Relaxed structures: amorphous SiO2/HfO2 with an oxide layer of 50% Sc and 50% Tl

Each slab has the added oxide between SiO2 below and HfO2 above. Learned potentials melted, quenched and relaxed it. DFT then relaxed only its middle, for up to 12 steps.

A slab (Hf24O104Sc4Si24Tl4), relaxed in r2SCAN:
160
Lattice="10.5 0 0 0 10.5 0 0 0 29" pbc="T T F"
O 0.985 2.749 5.248
O 1.237 5.369 5.375
O 4.037 5.784 5.446
O 2.121 0.061 5.622
O 10.129 0.573 5.623
O 2.299 7.861 5.6
O 9.185 4.072 5.831
Si 0.334 4.105 5.945
O 6.572 4.59 5.934
Si 2.515 6.272 5.923
O 8.583 8.67 5.927
Si 1.067 1.28 5.957
O 7.373 2.01 6.01
O 6.233 7.219 5.994
Si 5.492 5.781 6.26
Si 7.741 3.559 6.462
Si 1.964 9.177 6.497
Si 9.562 9.841 6.536
O 6.373 9.893 6.467
Si 7.108 8.425 6.626
Si 7.122 0.737 7.025
O 0.416 9.106 7.047
O 1.441 1.63 7.526
O 0.587 4.054 7.546
O 2.531 6.176 7.541
O 8.574 0.166 7.552
O 5.068 5.57 7.82
O 2.905 9.26 7.823
O 7.752 3.458 8.117
O 3.155 3.699 8.091
O 7.347 8.009 8.186
O 6.284 1.317 8.282
Si 1.657 3.068 8.263
Si 3.575 5.255 8.375
Si 6.959 2.536 9.203
Si 2.869 9.623 9.422
O 3.099 0.721 9.648
Si 7.224 7.577 9.691
O 1.52 2.823 9.857
O 6.077 3.727 9.931
O 3.39 5.573 9.929
O 6.08 6.451 10.118
O 8.607 6.895 10.195
O 4.085 8.831 10.193
O 1.52 9.262 10.301
O 7.774 1.848 10.407
O 6.987 8.983 10.434
Si 2.414 1.756 10.71
Si 6.218 5.021 10.886
O 3.623 2.456 11.513
Si 3.397 5.585 11.527
O 1.447 0.965 11.733
Si 8.584 6.481 11.772
Si 4.104 8.582 11.814
O 4.843 4.686 11.886
O 7.48 5.228 11.881
Si 1.424 9.822 11.88
Si 7.626 1.711 12.046
Si 7.06 9.119 12.039
O 2.074 4.918 12.134
O 10.017 5.919 12.146
O 3.838 7.006 12.088
O 7.571 0.096 12.424
O 6.127 2.326 12.383
O 7.947 7.811 12.537
O 5.514 8.941 12.54
O 2.935 9.464 12.486
Si 4.682 2.999 12.609
O 8.75 2.499 12.824
O 0.279 9.349 12.847
Si 0.838 5.576 13.058
O 1.48 6.929 13.559
O 4.211 3.189 14.078
O 0.35 4.595 14.25
Sc 0.303 8.181 14.547
Sc 9.648 2.84 14.585
O 9.198 7.077 15.032
Tl 3.004 1.101 15.081
O 8.966 1.077 15.211
Tl 6.9 5.827 15.172
Tl 6.664 0.442 15.432
Tl 3.33 5.732 15.393
O 8.551 3.912 15.924
O 0.905 2.32 15.98
O 0.982 9.391 16.023
Sc 10.106 5.672 16.051
O 1.231 6.798 16.168
Sc 10.384 0.552 16.355
O 9.362 9.843 17.649
O 6.506 1.823 17.744
O 3.048 4.229 17.72
O 6.362 4.31 17.726
O 10.274 4.434 17.717
Hf 1.5 8.177 17.66
O 3.199 9.448 17.719
O 3.092 1.724 17.838
O 3.26 6.98 17.833
O 6.526 7.045 17.843
O 6.478 9.55 17.81
Hf 8.193 3.186 17.862
O 9.822 7.101 17.862
O 9.921 1.865 17.967
Hf 1.307 3.013 18.048
Hf 4.751 3.085 18.239
Hf 8.177 8.349 18.3
Hf 4.819 8.35 18.317
O 1.107 9.794 19.089
Hf 2.921 0.33 19.292
O 8.303 4.543 19.346
Hf 6.513 5.644 19.337
Hf 9.862 0.407 19.396
Hf 6.514 0.472 19.363
Hf 2.989 5.625 19.35
Hf 10.101 5.706 19.357
O 1.313 4.472 19.609
O 4.743 4.509 19.657
O 1.31 7.035 19.654
O 4.741 9.795 19.697
O 1.279 1.754 19.76
O 4.811 1.812 19.805
O 8.169 1.798 19.773
O 8.173 9.704 19.819
O 4.813 7.033 19.855
O 8.225 7.004 19.863
O 2.997 0.627 21.478
O 6.506 0.63 21.476
O 10.007 0.63 21.471
O 2.995 5.879 21.48
O 6.504 5.884 21.476
O 10.001 5.883 21.482
O 2.999 3.151 21.678
O 6.502 3.155 21.668
O 10 3.157 21.669
O 3.009 8.404 21.674
O 6.509 8.407 21.666
O 10.012 8.405 21.674
Hf 1.248 2.037 21.961
Hf 4.752 2.039 21.963
Hf 8.254 2.039 21.957
Hf 1.258 7.287 21.968
Hf 4.758 7.29 21.961
Hf 8.258 7.29 21.962
Hf 3 4.622 23.063
Hf 6.503 4.624 23.057
Hf 10.001 4.623 23.063
Hf 3.01 9.873 23.063
Hf 6.511 9.872 23.058
Hf 10.011 9.875 23.059
O 1.253 0.662 23.432
O 4.755 0.664 23.431
O 8.262 0.664 23.426
O 1.252 5.912 23.44
O 4.751 5.914 23.429
O 8.249 5.916 23.435
O 1.246 3.471 23.49
O 4.754 3.475 23.488
O 8.25 3.473 23.485
O 1.263 8.72 23.495
O 4.765 8.722 23.489
O 8.258 8.723 23.487

A slab (Hf24O104Sc4Si24Tl4), relaxed in r2SCAN:
160
Lattice="10.5 0 0 0 10.5 0 0 0 29" pbc="T T F"
O 3.092 10.142 5.342
O 5.09 1.649 5.359
O 2.459 2.173 5.375
O 7.808 2.2 5.624
O 2.63 7.328 5.649
Si 3.602 1.123 5.845
O 10.441 2.784 5.939
O 6.095 4.151 5.886
O 2.141 4.635 6.033
O 9.418 0.23 6.103
Si 6.279 2.517 6.076
O 0.182 6.115 6.095
Si 3.26 8.761 6.192
Si 1.507 3.139 6.272
Si 9.194 1.832 6.401
Si 1.749 6.162 6.425
O 4.846 8.746 6.416
O 8.343 5.433 6.532
O 9.32 8.074 6.659
O 6.265 6.781 6.832
Si 6.777 5.261 6.876
Si 9.443 6.507 7.031
O 7.219 9.412 6.954
Si 8.832 9.543 7.055
Si 6.088 8.315 7.322
O 3.617 1.126 7.476
O 6.202 2.205 7.675
O 2.619 8.9 7.67
O 1.699 2.822 7.867
O 8.988 1.961 8.026
O 1.749 6.509 8.032
O 6.53 4.688 8.376
Si 3.077 2.262 8.503
O 4.138 3.494 8.603
O 9.324 9.931 8.554
O 9.465 6.393 8.662
Si 2.61 7.685 8.744
Si 5.746 3.326 8.753
O 5.972 8.357 8.955
O 3.969 6.852 9.058
Si 9.23 0.906 9.234
O 0.243 3.983 9.716
Si 9.892 5.372 9.92
O 2.456 2.052 9.976
Si 5.197 7.424 9.992
O 1.751 8.21 10.025
O 10.49 1.369 10.116
O 7.958 0.914 10.193
O 6.074 2.821 10.288
Si 0.953 2.647 10.375
O 8.473 4.941 10.588
O 6.128 6.275 10.586
O 5.474 0.39 10.925
O 0.285 6.255 10.926
Si 6.708 1.438 11.005
Si 0.67 7.816 11.212
O 4.656 8.402 11.171
O 9.716 8.632 11.191
Si 7.338 5.658 11.503
O 7.071 9.16 11.811
Si 5.494 9.605 11.921
O 1.173 2.957 11.96
Si 8.445 8.409 12.179
O 8.104 6.837 12.309
O 3.683 1.835 12.489
O 6.978 1.844 12.538
O 6.652 4.67 12.535
Sc 5.306 3.266 12.585
O 3.491 4.282 12.558
O 1.315 7.966 12.652
Si 2.555 2.994 12.827
Tl 3.385 6.71 12.967
O 4.901 9.905 13.393
O 8.84 8.945 13.65
Sc 3.848 1.309 14.424
O 2.295 2.663 14.389
O 5.431 2.549 14.531
Tl 0.877 9.396 14.572
Tl 10.385 4.711 14.736
Sc 7.269 1.895 14.856
O 6.566 8.189 14.97
Tl 5.851 5.409 15.106
Si 8.034 8.823 15.075
Sc 4.636 8.744 15.235
O 8.29 3.374 15.492
O 3.495 7.182 15.561
O 3.386 10.332 15.623
O 7.984 10.418 15.561
O 9.02 7.897 15.991
O 4.319 1.847 17.345
O 6.981 1.791 17.258
O 9.606 5.238 17.287
O 4.576 8.819 17.301
O 9.523 1.784 17.416
O 4.372 5.124 17.364
O 1.864 5.221 17.377
O 7.08 5.319 17.403
O 1.956 8.738 17.439
O 1.847 1.771 17.465
Hf 3.203 6.931 17.521
Hf 8.247 0.179 17.647
Hf 8.416 3.536 17.587
Hf 3.198 0.048 17.655
Hf 8.359 6.918 17.662
O 7.35 8.784 17.676
Hf 3.146 3.498 17.813
O 9.919 10.232 18.71
Hf 0.464 1.73 18.874
Hf 5.711 1.808 18.917
Hf 0.511 5.27 18.867
Hf 5.732 5.25 18.946
O 9.916 7.168 18.883
O 4.637 7.019 19.039
Hf 0.737 8.73 18.998
Hf 5.792 8.75 18.955
O 4.641 0.024 19.131
O 9.898 3.535 19.096
O 4.565 3.505 19.277
O 7.132 3.493 19.307
O 1.894 0.017 19.395
O 7.161 0.177 19.383
O 1.877 3.534 19.39
O 7.147 6.949 19.416
O 1.916 6.956 19.377
O 0.743 1.772 21.049
O 0.738 5.268 21.049
O 5.992 1.767 21.061
O 5.988 5.262 21.063
O 0.74 8.77 21.051
O 5.989 8.758 21.062
O 3.272 1.767 21.245
O 3.268 5.271 21.247
O 3.27 8.77 21.247
O 8.521 1.765 21.255
O 8.515 5.262 21.263
O 8.518 8.764 21.258
Hf 2.155 0.019 21.531
Hf 7.407 0.014 21.545
Hf 2.154 3.518 21.528
Hf 7.404 3.512 21.549
Hf 2.153 7.019 21.531
Hf 7.404 7.013 21.549
Hf 4.738 1.765 22.642
Hf 9.996 1.766 22.64
Hf 4.737 5.266 22.643
Hf 9.995 5.263 22.641
Hf 4.737 8.766 22.643
Hf 9.994 8.765 22.641
O 0.789 0.021 23.006
O 6.033 0.015 23.012
O 0.791 3.518 23.007
O 6.034 3.513 23.022
O 0.79 7.017 23.008
O 6.034 7.011 23.022
O 3.59 0.017 23.065
O 8.847 0.017 23.071
O 3.591 3.518 23.058
O 8.848 3.512 23.075
O 3.591 7.02 23.062
O 8.849 7.017 23.071

A slab (Hf24O104Sc4Si24Tl4), relaxed in r2SCAN:
160
Lattice="10.5 0 0 0 10.5 0 0 0 29" pbc="T T F"
O 4.387 8.602 5.288
O 2.157 7.042 5.428
O 7.006 9.18 5.454
O 1.742 9.541 5.507
O 4.971 0.527 5.699
O 9.665 8.575 5.716
Si 2.89 8.423 5.864
Si 5.517 9.542 6.005
O 5.868 2.868 6.143
O 10.315 5.756 6.108
O 10.125 0.453 6.236
O 2.182 4.626 6.168
O 7.888 6.806 6.212
O 8.047 4.34 6.313
Si 8.16 8.385 6.287
Si 0.329 9.527 6.326
Si 1.388 6 6.406
O 3.144 2.26 6.451
Si 4.702 1.822 6.61
O 0.4 2.81 6.627
Si 8.85 5.644 6.777
Si 1.938 3.24 6.931
Si 7.188 3.207 7.035
Si 9.874 1.693 7.208
O 8.286 2.009 7.19
O 3.113 8.473 7.481
O 5.635 9.435 7.619
O 1.496 6.551 7.937
O 8.072 8.752 7.882
O 0.643 9.047 7.864
O 4.987 1.571 8.202
O 8.966 5.626 8.4
Si 1.843 8.073 8.405
O 1.97 3.516 8.516
O 6.578 3.609 8.505
O 10.328 1.296 8.693
Si 6.776 9.222 8.745
Si 5.583 2.614 9.311
Tl 4.267 6.162 9.457
O 7.195 10.482 9.639
O 4.298 3.42 9.812
O 6.047 8.234 9.82
Si 2.698 3.237 9.917
Si 9.079 5.871 10.005
O 1.868 8.255 9.998
Si 0.569 1.593 10.098
O 2.216 1.696 10.18
O 0.05 6.45 10.282
O 0.135 3.101 10.457
O 7.953 6.882 10.479
O 6.3 2.082 10.643
O 2.399 4.437 10.917
O 8.778 4.612 11.006
Si 6.84 0.627 11.089
Si 6.59 7.389 11.137
Si 0.873 7.559 11.166
O 0.118 0.641 11.29
O 5.398 6.465 11.643
Si 9.941 3.775 11.75
O 8.152 0.58 11.99
O 2.017 6.771 12.033
O 5.691 10.427 11.998
O 10.382 8.397 12.055
Si 2.015 5.168 12.322
O 7.098 8.312 12.402
Si 9.625 0.959 12.554
O 0.47 4.709 12.56
O 9.504 2.589 12.757
Si 6.06 9.367 13.209
Tl 2.733 0.664 13.329
O 3.108 4.902 13.423
Sc 9.098 8.529 13.646
Sc 4.434 6.438 13.681
O 10.066 0.117 13.82
O 4.754 8.648 13.769
O 7.065 9.899 14.321
O 9.245 6.854 14.547
O 5.853 5.567 14.649
Tl 6.525 3.165 14.819
O 1.934 9.24 15.131
Tl 0.706 3.795 15.254
O 4.317 0.741 15.426
O 3.78 6.974 15.512
O 1.792 1.431 15.67
Sc 3.77 9.132 15.728
O 9.236 9.096 15.687
Hf 0.482 10.309 16.013
Sc 7.742 10.346 16.137
O 9.18 1.174 16.27
O 0.808 6.131 16.406
Si 3.218 1.334 16.517
Hf 9.546 7.122 16.486
Hf 5.678 6.03 16.592
O 7.283 7.36 16.796
O 6.721 4.355 16.912
Hf 2.5 6.714 17.246
O 3.515 2.646 17.384
O 3.926 5.279 17.418
O 0.353 8.525 17.414
O 3.083 10.482 17.432
O 0.074 3.578 17.598
O 3.927 8.166 17.614
O 0.543 0.581 17.933
O 7.181 9.717 17.939
Hf 9.513 1.967 18.12
O 7.408 2.102 18.218
O 9.077 5.999 18.341
O 6.219 6.01 18.792
Hf 7.239 7.717 18.819
Hf 3.497 3.957 18.926
Hf 7.111 4.188 18.88
O 1.969 5.752 18.928
Hf 0.162 4.828 19.098
Hf 3.846 9.598 19.118
Hf 0.083 9.583 19.186
O 5.037 0.673 19.326
Hf 6.964 0.553 19.436
O 9.101 0.583 19.55
O 5.38 3.471 19.608
O 8.992 3.511 19.626
O 8.964 8.391 19.648
O 1.952 8.875 19.645
O 1.793 3.298 19.672
O 5.558 8.532 19.674
O 0.175 4.583 21.277
O 3.675 4.584 21.278
O 7.177 4.581 21.277
O 0.183 9.834 21.273
O 3.682 9.829 21.273
O 7.176 9.833 21.276
O 0.176 2.058 21.471
O 3.678 2.056 21.464
O 7.174 2.055 21.468
O 0.172 7.307 21.471
O 3.676 7.304 21.474
O 7.18 7.303 21.465
Hf 1.927 3.173 21.757
Hf 5.425 3.175 21.759
Hf 8.924 3.173 21.759
Hf 1.925 8.42 21.756
Hf 5.429 8.421 21.758
Hf 8.925 8.423 21.756
Hf 0.178 0.585 22.857
Hf 3.679 0.585 22.855
Hf 7.175 0.587 22.859
Hf 0.171 5.835 22.862
Hf 3.673 5.835 22.864
Hf 7.176 5.837 22.861
O 1.923 4.539 23.233
O 5.423 4.543 23.234
O 8.924 4.543 23.232
O 1.93 9.79 23.228
O 5.43 9.792 23.23
O 8.93 9.796 23.224
O 1.93 1.731 23.28
O 5.424 1.736 23.287
O 8.924 1.736 23.286
O 1.92 6.982 23.286
O 5.429 6.984 23.285
O 8.922 6.987 23.292

A slab (Hf24O104Sc4Si24Tl4), relaxed in r2SCAN:
160
Lattice="10.5 0 0 0 10.5 0 0 0 29" pbc="T T F"
O 1.002 2.716 5.323
O 2.278 7.878 5.345
O 2.104 0.169 5.386
O 9.487 4.816 5.44
O 1.642 5.239 5.452
O 3.65 2.209 5.588
O 10.461 9.365 5.648
Si 2.14 1.703 5.938
Si 0.465 4.179 5.865
Si 1.547 9.244 5.927
O 4.192 6.049 6.03
Si 2.596 6.413 6.05
O 9.032 7.354 6.031
O 7.857 9.764 5.994
O 6.905 5.936 6.088
O 5.622 3.816 6.187
Si 8.516 5.862 6.301
O 6.033 1.217 6.36
Si 4.952 2.414 6.536
Si 9.152 8.893 6.459
Si 5.515 5.344 6.703
Si 6.982 0.121 7.062
O 0.287 3.91 7.455
O 1.738 9.137 7.53
O 2.01 1.713 7.574
O 2.138 6.531 7.605
O 8.753 5.523 7.866
O 6.092 9.52 7.892
O 8.085 0.843 8.046
O 4.447 2.524 8.086
O 9.304 9.105 8.095
O 5.449 5.414 8.339
Si 2.284 7.912 8.427
O 3.814 0.083 8.454
Si 3.244 1.565 8.616
Si 9.769 4.477 8.556
O 3.886 8.082 8.676
Si 4.805 9.402 8.863
Si 9.054 10.439 8.954
O 10.492 0.616 9.151
O 8.935 3.182 9.23
Si 5.903 5.548 9.87
O 1.647 8.04 9.918
O 2.414 1.642 10.025
O 10.353 4.82 10.087
O 5.47 9.719 10.332
O 8.251 10.074 10.302
Si 0.92 1.046 10.388
O 6.718 6.92 10.362
O 6.677 4.338 10.463
O 4.383 5.705 10.519
Si 9.55 3.462 10.731
Tl 5.304 2.559 10.912
O 0.11 2.241 11.127
Si 6.849 10.125 11.152
O 1.06 10.246 11.342
Si 1.448 8.622 11.452
Si 6.848 7.352 11.912
O 0.092 7.802 11.941
O 6.795 0.967 11.995
O 8.729 3.555 12.116
Si 4.306 5.759 12.1
O 7.06 8.903 12.207
O 2.674 8.621 12.492
O 5.432 6.912 12.621
O 4.877 4.375 12.742
O 8.13 6.695 12.745
O 2.954 6.128 12.819
Tl 1.635 3.906 12.867
Tl 3.618 0.397 13.088
Si 9.817 7.028 13.12
Tl 8.857 0.903 13.395
O 10.118 5.478 13.428
Sc 8.227 4.713 13.622
Sc 3.757 7.465 14.166
Si 4.877 4.318 14.396
O 10.004 7.891 14.461
O 6.418 3.815 14.667
O 3.826 3.147 14.757
O 4.533 5.759 15.016
O 1.055 2.932 15.165
O 4.949 8.842 15.252
O 2.439 8.179 15.495
O 8.527 4.932 15.73
O 2.762 0.558 15.84
O 7.48 10.066 15.878
Hf 0.623 7.486 16.07
Hf 2.707 2.478 16.241
O 0.855 5.627 16.166
O 8.734 2.397 16.283
Hf 10.274 3.877 16.34
Si 6.143 9.239 16.284
Sc 6.972 3.363 16.559
Hf 3.272 9.45 16.875
O 6.548 7.93 17.194
O 5.212 10.279 17.205
O 9.532 7.672 17.299
Hf 8.383 0.619 17.356
O 4.344 3.106 17.457
Sc 8.138 6.106 17.515
O 10.346 0.752 17.724
O 1.441 3.302 17.706
O 6.494 4.873 17.797
O 6.824 1.754 17.935
O 1.569 8.395 17.905
O 9.672 4.777 18.153
O 2.968 0.703 18.512
O 4.041 8.299 18.505
Hf 5.039 1.205 18.811
O 8.107 9.673 18.793
Hf 4.801 4.641 18.854
O 2.814 5.574 18.959
Hf 1.083 1.091 19.195
Hf 0.882 4.632 19.193
Hf 6.217 8.205 19.219
Hf 9.554 8.328 19.171
O 7.998 7.068 19.31
Hf 2.489 7.531 19.46
O 5.119 2.968 19.844
O 5.305 6.449 19.799
O 0.46 6.65 19.761
O 5.497 10.034 19.835
O 0.342 2.845 19.897
O 0.32 9.852 19.885
O 1.563 1.193 21.465
O 6.81 1.189 21.453
O 1.566 4.69 21.471
O 6.813 4.696 21.455
O 1.563 8.186 21.464
O 6.811 8.187 21.459
O 4.283 1.181 21.653
O 9.538 1.191 21.654
O 4.288 4.684 21.662
O 9.539 4.688 21.659
O 4.287 8.182 21.659
O 9.538 8.189 21.653
Hf 5.399 2.933 21.937
Hf 0.157 6.439 21.95
Hf 5.405 6.434 21.947
Hf 0.154 9.938 21.944
Hf 5.4 9.934 21.942
Hf 0.156 2.939 21.953
Hf 2.819 1.181 23.049
Hf 8.066 1.188 23.038
Hf 8.066 4.688 23.041
Hf 2.819 8.18 23.05
Hf 8.069 8.188 23.041
Hf 2.822 4.681 23.055
O 1.527 2.933 23.428
O 6.774 2.94 23.404
O 1.527 6.44 23.427
O 6.776 6.439 23.421
O 1.527 9.938 23.416
O 6.775 9.944 23.411
O 3.97 2.928 23.472
O 9.214 2.937 23.474
O 3.97 6.43 23.477
O 9.216 6.44 23.468
O 3.97 9.93 23.475
O 9.216 9.938 23.467

A slab (Hf24O104Sc4Si24Tl4), relaxed in r2SCAN:
160
Lattice="10.5 0 0 0 10.5 0 0 0 29" pbc="T T F"
O 3.56 4.599 5.218
O 1.228 3.155 5.42
O 5.62 2.829 5.544
O 6.222 5.467 5.472
O 1.014 5.761 5.57
O 0.452 0.403 5.815
O 6.392 0.08 5.928
Si 5.069 4.354 5.864
Si 2.032 4.522 5.869
O 8.871 6.285 5.885
O 6.923 8.059 5.993
O 0.21 8.219 6.075
Si 7.275 6.494 6.227
Si 0.953 1.858 6.381
Si 10.4 6.647 6.372
Si 6.131 1.59 6.496
Si 10.399 9.663 6.748
Si 7.186 9.444 6.807
O 8.786 9.761 6.918
O 2.431 1.623 6.991
O 7.603 1.926 7.055
O 10.278 2.245 7.435
O 4.848 4.446 7.471
O 2.263 4.556 7.481
O 5.017 1.381 7.649
O 8.531 4.134 7.811
O 7.056 6.276 7.818
Si 8.781 2.547 7.943
O 0.083 6.417 7.982
Si 3.51 1.493 8.183
O 0.661 9.747 8.193
O 6.623 9.384 8.343
Si 3.548 4.322 8.44
Si 7.683 5.137 8.749
O 3.064 0.186 8.992
O 3.448 2.837 9.087
Si 1.585 10.204 9.421
O 8.638 2.166 9.479
Si 10.376 5.822 9.487
O 3.592 5.444 9.579
O 6.586 4.452 9.701
O 8.785 5.804 9.74
O 0.502 4.392 10.006
Si 6.564 9.345 9.967
O 0.785 0.851 10.221
O 1.82 8.955 10.392
O 7.203 0.24 10.458
O 5.05 9.162 10.51
O 0.597 6.753 10.584
Si 7.973 1.578 10.813
O 7.42 8.21 10.755
Si 3.716 5.514 11.193
O 9.806 8.955 11.185
Si 6.436 4.133 11.291
Si 0.706 8.182 11.259
O 6.82 2.542 11.445
Si 0.937 4.258 11.601
O 3.843 7.061 11.619
Si 0.367 1.296 11.712
O 4.91 4.524 11.679
O 9.242 1.463 11.839
O 2.389 4.925 11.885
Si 4.487 8.54 11.911
O 1.089 2.697 11.978
Si 8.435 8.514 12.006
O 7.395 4.895 12.282
O 3.395 9.616 12.509
O 10.434 4.903 12.669
O 0.926 0.265 12.849
O 1.236 8.194 12.816
O 8.796 7.292 12.999
O 5.587 8.346 13.038
O 8.115 9.739 13.016
Si 1.993 9.599 13.3
Hf 8.734 5.292 13.672
Tl 7.201 1.605 14.188
Tl 1.689 6.188 14.576
Sc 9.187 9.489 14.702
O 8.469 3.543 14.759
Sc 6.229 7.757 14.765
O 2.154 9.656 14.886
O 7.31 6.142 15.002
O 9.879 5.628 15.462
O 10.387 8.282 15.753
O 7.738 8.626 15.758
O 9.249 0.475 15.931
Tl 5.962 4.313 15.897
O 4.837 7.483 16.139
Tl 5.137 0.095 16.436
Sc 9.443 3.857 16.531
Hf 8.727 6.966 16.514
Hf 1.442 9.252 16.75
O 7.995 5.04 17.339
O 2.401 7.717 17.483
O 2.832 0.03 17.573
O 7.174 1.501 17.812
O 10.052 2.217 17.807
Hf 9.004 0.562 17.895
O 0.262 4.506 17.924
O 6.969 7.262 17.999
Hf 4.36 7.401 17.994
O 10.077 7.068 18.052
O 0.236 9.793 18.309
O 3.482 2.644 18.45
O 3.532 5.587 18.407
Sc 1.436 5.979 18.485
O 5.019 9.22 18.788
Hf 7.291 5.538 19.198
O 8.365 9.482 19.154
Hf 3.275 0.899 19.26
O 5.812 4.136 19.316
Hf 10.497 3.207 19.52
Hf 6.959 2.43 19.551
Hf 10.143 8.28 19.578
Hf 6.712 8.516 19.617
O 8.535 4.029 19.69
Hf 3.648 4.088 19.713
O 1.693 4.387 19.946
O 5.498 6.794 19.949
O 1.57 1.547 20.046
O 8.75 1.543 20.03
O 1.336 7.195 20.042
O 5.187 1.449 20.068
O 8.472 7.01 20.127
O 3.383 2.938 21.691
O 6.886 2.941 21.688
O 10.377 2.944 21.692
O 3.399 8.187 21.684
O 6.893 8.19 21.684
O 10.385 8.192 21.69
O 3.388 0.412 21.88
O 6.892 0.415 21.879
O 10.39 0.414 21.882
O 3.392 5.66 21.883
O 6.892 5.662 21.886
O 10.391 5.665 21.894
Hf 1.639 1.528 22.173
Hf 5.14 1.529 22.168
Hf 8.64 1.533 22.171
Hf 1.644 6.775 22.173
Hf 5.143 6.778 22.17
Hf 8.64 6.781 22.176
Hf 3.389 4.191 23.276
Hf 6.888 4.192 23.276
Hf 10.387 4.192 23.28
Hf 3.394 9.44 23.269
Hf 6.893 9.443 23.268
Hf 10.391 9.444 23.274
O 1.633 2.896 23.646
O 5.138 2.898 23.643
O 8.633 2.899 23.649
O 1.649 8.146 23.64
O 5.147 8.148 23.642
O 8.637 8.15 23.648
O 1.641 0.087 23.699
O 5.141 0.091 23.694
O 8.643 0.093 23.696
O 1.643 5.337 23.706
O 5.138 5.341 23.701
O 8.638 5.342 23.706

A slab (Hf24O104Sc4Si24Tl4), relaxed in r2SCAN:
160
Lattice="10.5 0 0 0 10.5 0 0 0 29" pbc="T T F"
O 8.038 7.598 5.312
O 9.515 9.741 5.335
O 1.297 8.131 5.398
O 1.614 5.299 5.515
O 1.598 0.231 5.562
O 8.597 4.931 5.698
O 2.584 2.646 5.812
O 6.602 9.758 5.791
Si 8.099 9.102 5.942
Si 0.568 9.525 5.895
Si 1.216 6.733 6.238
O 4.185 0.449 6.273
O 0.085 3.268 6.31
Si 1.607 3.85 6.319
Si 8.619 6.443 6.276
Si 2.69 1.112 6.395
O 10.165 6.702 6.678
Si 9.147 3.828 6.773
O 7.977 2.748 6.939
Si 5.559 10.349 6.931
O 0.426 9.484 7.521
O 7.773 6.522 7.649
O 2.138 6.81 7.573
O 8.351 9.051 7.554
O 6.371 1.012 7.678
O 2.039 4.202 7.838
O 2.243 1.185 7.964
O 9.152 0.88 8.139
Si 7.746 1.691 8.135
O 5.19 9.317 8.163
O 9.245 4.48 8.282
Si 9.56 9.828 8.309
Si 2.451 5.575 8.586
Si 8.066 5.465 8.829
O 4.051 5.562 8.831
O 6.657 4.666 8.908
Si 2.418 1.127 9.566
O 7.563 2.031 9.696
Si 4.906 9.852 9.68
O 3.961 0.673 9.791
Si 5.288 5.12 9.799
O 9.629 9.344 9.831
O 1.688 5.473 9.981
O 1.456 10.48 10.133
O 8.649 5.866 10.305
O 1.239 7.936 10.265
O 1.967 2.452 10.396
O 4.159 8.62 10.414
O 6.302 10.245 10.38
O 4.931 3.813 10.671
Si 0.516 9.309 10.651
Si 7.257 0.973 10.911
O 5.399 6.376 10.929
O 10.238 3.746 11.097
Si 1.527 6.609 11.094
Si 9.53 5.143 11.512
Si 0.973 2.825 11.649
Si 4.334 7.504 11.568
O 8.399 0.386 11.812
O 6.412 1.929 11.922
O 2.904 6.772 11.916
Si 5.232 3.005 12.04
O 0.236 6.194 11.978
O 0.299 1.461 12.233
O 0.356 9.319 12.261
O 3.967 2.21 12.569
O 8.611 4.966 12.812
O 4.699 8.284 12.937
O 1.633 3.47 12.983
Si 0.476 0.16 13.183
O 5.856 4.045 13.15
Tl 7.28 6.927 13.167
O 2.04 0.227 13.725
Tl 8.48 2.674 13.71
Tl 7.198 10.172 13.765
Sc 2.791 2.26 14.054
Sc 3.571 9.435 14.19
O 9.923 0.14 14.385
Si 5.514 4.344 14.702
O 4.797 5.782 14.724
Tl 0.127 6.094 14.833
O 4.598 0.356 14.946
O 4.51 3.135 15.2
O 6.797 4.403 15.705
O 3.183 8.269 15.845
O 0.492 8.398 15.915
Sc 9.434 9.701 16.067
O 2.529 1.607 16.174
O 2.427 5.107 16.184
Hf 3.898 6.51 16.331
O 7.857 8.435 16.302
Hf 4.522 1.543 16.506
O 8.429 0.571 17.098
O 5.687 6.486 17.352
Hf 1.606 8.366 17.514
O 5.638 0.132 17.612
O 5.694 2.95 17.703
Hf 6.867 4.734 17.732
O 0.34 10.205 17.768
O 0.768 3.08 17.921
O 0.301 6.618 17.862
Hf 7.022 7.949 17.943
Hf 1.762 1.21 17.956
Hf 1.705 5.053 18.003
O 2.82 6.838 18.067
Sc 7.311 1.541 18.23
O 8.374 3.458 18.217
O 2.875 9.835 18.301
O 8.091 6.244 18.389
O 3.619 1.648 18.609
O 3.205 4.365 19.02
O 8.636 8.592 19.118
Hf 4.653 10.228 19.289
Hf 9.907 3.018 19.412
Hf 4.655 3.221 19.534
Hf 9.734 6.81 19.482
Hf 9.807 10.147 19.522
O 5.85 8.654 19.554
O 8.761 1.332 19.681
O 6.08 4.637 19.681
O 0.791 1.341 19.814
O 0.194 4.913 19.8
O 0.611 8.402 19.775
O 5.843 1.376 19.882
O 2.517 3.135 21.411
O 7.769 3.134 21.415
O 2.519 6.635 21.408
O 7.771 6.633 21.414
O 2.519 10.135 21.409
O 7.77 10.135 21.413
O 5.239 3.133 21.605
O 10.489 3.135 21.606
O 5.243 6.634 21.605
O 10.49 6.635 21.605
O 5.241 10.135 21.606
O 10.491 10.135 21.602
Hf 1.105 1.386 21.893
Hf 6.357 1.385 21.898
Hf 1.105 4.886 21.892
Hf 6.356 4.883 21.896
Hf 1.106 8.385 21.89
Hf 6.357 8.384 21.895
Hf 3.768 3.132 22.996
Hf 9.019 3.134 23
Hf 3.77 6.633 22.993
Hf 9.02 6.634 22.998
Hf 3.769 10.133 22.995
Hf 9.022 10.133 22.997
O 2.474 1.386 23.368
O 4.916 1.384 23.423
O 7.726 1.387 23.373
O 10.167 1.383 23.419
O 2.473 4.889 23.366
O 4.914 4.882 23.418
O 7.724 4.886 23.372
O 10.167 4.885 23.42
O 2.475 8.388 23.365
O 4.916 8.383 23.418
O 7.725 8.387 23.371
O 10.168 8.385 23.418
